Relaxed surfaces of B3AsP2 (P3m1)

Miller indices refer to the conventional cell with roughly a = 3.2 Å, c = 16.2 Å. A slab's termination, or an adsorbate's site, needn't be the most stable one. Unless it was free, the lattice is the bulk crystal's, which may come from another functional.

A (10-10) slab (8 As, 24 B and 16 P atoms), relaxed in r2SCAN+rVV10 with the first 24 atoms held:
48
Lattice="3.2456 0 0 0 16.1515 0 0 0 23.2491" pbc="T T F"
B 0 0.025 9.751
As 0 2.114 9.751
B 0 5.646 9.751
P 0 7.61 9.751
B 0 10.907 9.751
P 0 12.891 9.751
B 1.623 2.839 10.688
As 1.623 4.907 10.688
B 1.623 8.267 10.688
P 1.623 10.25 10.688
B 1.623 13.548 10.688
P 1.623 15.534 10.688
B 1.623 0.025 12.561
As 1.623 2.114 12.561
B 1.623 5.646 12.561
P 1.623 7.61 12.561
B 1.623 10.907 12.561
P 1.623 12.891 12.561
B 0 2.839 13.498
As 0 4.907 13.498
B 0 8.267 13.498
P 0 10.25 13.498
B 0 13.548 13.498
P 0 15.534 13.498
As 1.623 2.073 6.776
P 1.623 7.616 6.967
P 1.623 12.869 7.002
B 1.623 5.812 7.211
B 1.623 0.204 7.309
B 1.623 11.075 7.337
B 0 2.78 7.785
As 0 4.848 7.762
B 0 8.258 7.873
P 0 10.216 7.869
B 0 13.542 7.885
P 0 15.504 7.86
B 0 0.015 15.383
B 0 5.605 15.448
P 0 7.558 15.395
B 0 10.893 15.366
P 0 12.849 15.38
As 0 2.091 15.483
B 1.623 8.426 15.918
B 1.623 13.704 15.916
B 1.623 3.044 16.059
P 1.623 10.22 16.247
P 1.623 15.496 16.258
As 1.623 4.936 16.495

A (11-20) slab (14 As, 42 B and 28 P atoms), relaxed in r2SCAN+rVV10:
84
Lattice="5.6215 0 0 0 16.1515 0 0 0 23.6167" pbc="T T F"
As 3.819 4.871 6.643
As 1.797 2.028 6.674
P 1.872 7.6 6.933
P 3.766 10.227 6.991
P 1.858 12.837 6.995
P 3.753 15.457 6.974
B 3.506 2.958 7.109
B 2.117 5.772 7.152
B 2.087 0.158 7.293
B 3.537 8.419 7.329
B 2.086 11.032 7.362
B 3.528 13.656 7.363
B 0.96 2.82 8.436
B 4.66 5.613 8.445
As 4.692 2.1 8.469
As 0.926 4.871 8.46
B 4.686 0.032 8.571
P 4.708 7.563 8.563
B 0.935 8.247 8.58
P 0.911 10.209 8.61
B 4.698 10.903 8.613
P 4.716 12.86 8.618
B 0.932 13.553 8.603
P 0.913 15.518 8.584
As 1.869 2.115 10.136
As 3.75 4.887 10.133
B 1.882 0.035 10.199
B 3.756 2.832 10.152
B 1.862 5.617 10.155
P 1.869 7.578 10.188
B 3.741 8.241 10.201
P 3.753 10.226 10.207
B 1.887 10.899 10.217
P 1.874 12.884 10.208
B 3.74 13.555 10.216
P 3.752 15.54 10.196
B 4.68 0.025 11.808
As 4.687 2.108 11.808
B 0.951 2.826 11.808
As 0.931 4.884 11.808
B 4.668 5.616 11.808
P 4.688 7.579 11.808
B 0.941 8.234 11.808
P 0.935 10.224 11.808
B 4.685 10.888 11.808
P 4.692 12.88 11.808
B 0.941 13.544 11.808
P 0.932 15.535 11.808
B 1.882 0.035 13.417
P 1.869 7.578 13.428
B 3.741 8.241 13.416
P 3.753 10.226 13.41
B 1.887 10.899 13.4
P 1.874 12.884 13.408
B 3.74 13.555 13.401
P 3.752 15.54 13.421
As 1.869 2.115 13.481
B 3.756 2.832 13.465
As 3.75 4.887 13.484
B 1.862 5.617 13.461
B 4.686 0.032 15.046
B 0.935 8.247 15.037
P 0.911 10.209 15.007
B 4.698 10.903 15.003
P 4.716 12.86 14.999
B 0.932 13.553 15.013
P 0.913 15.518 15.032
As 4.692 2.1 15.148
P 4.708 7.563 15.054
B 0.96 2.82 15.18
As 0.926 4.871 15.157
B 4.66 5.613 15.171
B 2.087 0.158 16.323
B 3.537 8.419 16.288
B 2.086 11.032 16.255
B 3.528 13.656 16.254
B 3.506 2.958 16.508
B 2.117 5.772 16.465
P 3.766 10.227 16.625
P 1.858 12.837 16.622
P 3.753 15.457 16.642
P 1.872 7.6 16.684
As 1.797 2.028 16.943
As 3.819 4.871 16.973

A (11-21) slab (14 As, 42 B and 28 P atoms), relaxed in r2SCAN+rVV10 with the first 32 atoms held:
84
Lattice="5.6215 0 0 2.8107 16.2328 0 0 0 24.9758" pbc="T T F"
P 4.685 7.085 10.439
B 6.558 7.739 10.505
P 6.558 9.712 10.703
B 4.685 10.366 10.769
P 4.685 12.339 10.967
B 6.558 12.993 11.033
P 6.558 14.97 11.232
B 4.685 15.609 11.296
As 1.874 1.454 11.505
B 3.748 2.176 11.577
As 3.748 4.234 11.784
B 1.874 4.969 11.858
P 1.874 6.923 12.054
B 3.748 7.577 12.12
P 3.748 9.549 12.318
B 1.874 10.204 12.384
P 7.495 12.177 12.582
B 3.748 12.831 12.648
P 3.748 14.807 12.846
B 7.495 15.446 12.911
As 4.685 1.292 13.119
B 0.937 2.014 13.192
As 0.937 4.071 13.399
B 4.685 4.807 13.472
P 4.685 6.761 13.669
B 6.558 7.415 13.734
P 6.558 9.387 13.933
B 4.685 10.041 13.998
P 4.685 12.015 14.197
B 6.558 12.669 14.262
P 6.558 14.645 14.461
B 4.685 15.284 14.525
As 1.064 4.716 6.62
P 4.678 7.369 7.195
B 5.029 5.525 7.275
P 6.562 10.011 7.496
B 6.332 8.177 7.664
P 4.668 12.62 7.767
B 4.89 10.784 7.948
As 1.791 1.759 8.044
P 6.555 15.24 8.017
B 6.337 13.401 8.214
B 4.886 16.04 8.427
B 3.542 2.55 8.528
As 3.732 4.551 8.488
B 1.835 5.302 8.469
P 1.887 7.226 8.814
B 3.741 7.88 8.893
P 3.713 9.836 9.104
B 1.879 10.527 9.176
P 7.527 12.475 9.376
B 3.742 13.165 9.439
P 3.717 15.122 9.624
B 7.49 15.776 9.687
As 4.703 1.603 9.824
B 0.964 2.359 9.894
As 0.949 4.404 10.11
B 4.688 5.135 10.224
As 1.82 1.131 14.836
B 3.733 1.836 14.823
As 3.744 3.874 15.078
B 1.838 4.602 15.184
P 1.896 6.557 15.278
B 3.742 7.243 15.337
P 3.716 9.198 15.521
B 1.887 9.899 15.588
P 7.535 11.85 15.789
B 3.756 12.539 15.87
P 3.771 14.501 16.061
B 7.559 15.101 16.095
As 4.583 0.901 16.416
B 4.969 4.626 16.46
B 6.346 7.282 16.595
B 0.899 1.714 16.688
B 4.899 9.895 16.845
P 4.683 6.416 16.889
As 1.062 3.776 16.994
P 6.573 9.045 17.122
B 6.35 12.514 17.131
B 2.837 0.644 17.429
P 4.682 11.654 17.386
B 4.946 15.299 17.4
P 6.567 14.29 17.591
As 1.377 0.751 18.621

A (10-11) slab (8 As, 24 B and 16 P atoms), relaxed in r2SCAN+rVV10 with the first 20 atoms held:
48
Lattice="3.2456 0 0 1.6228 16.3942 0 0 0 25.4113" pbc="T T F"
P 3.246 6.855 10.651
B 1.623 1.994 10.757
As 1.623 4.031 11.111
B 3.246 10.103 11.217
P 3.246 12.057 11.557
B 1.623 7.342 11.687
P 1.623 9.295 12.027
B 3.246 15.294 12.12
As 1.623 0.958 12.478
B 1.623 12.544 12.592
P 1.623 14.501 12.933
B 1.623 4.438 13.084
P 1.623 6.373 13.421
B 3.246 1.512 13.526
As 3.246 3.549 13.88
B 1.623 9.621 13.986
P 1.623 11.575 14.326
B 3.246 6.86 14.456
P 3.246 8.813 14.796
B 1.623 14.813 14.889
As 1.623 1.449 7.148
B 3.246 2.445 7.801
B 1.623 5.52 7.835
P 1.623 7.34 7.91
As 3.246 4.466 8.189
B 3.246 7.818 8.913
B 1.623 10.683 8.868
P 1.623 12.507 8.851
P 3.246 9.748 9.243
B 1.623 15.825 9.647
As 3.246 1.438 9.671
B 3.246 13.019 9.831
P 3.246 14.96 10.121
B 3.246 4.921 10.283
B 3.246 12.076 15.318
As 3.246 0.443 15.352
P 3.246 14.029 15.658
B 3.246 3.903 15.927
B 1.623 1.238 16.126
P 3.246 5.843 16.212
B 3.246 9.154 16.746
As 1.623 3.055 16.835
B 1.623 6.618 16.875
P 3.246 11.095 17.089
P 1.623 8.337 17.503
B 3.246 14.056 17.562
B 1.623 11.869 17.792
P 1.623 13.622 18.482
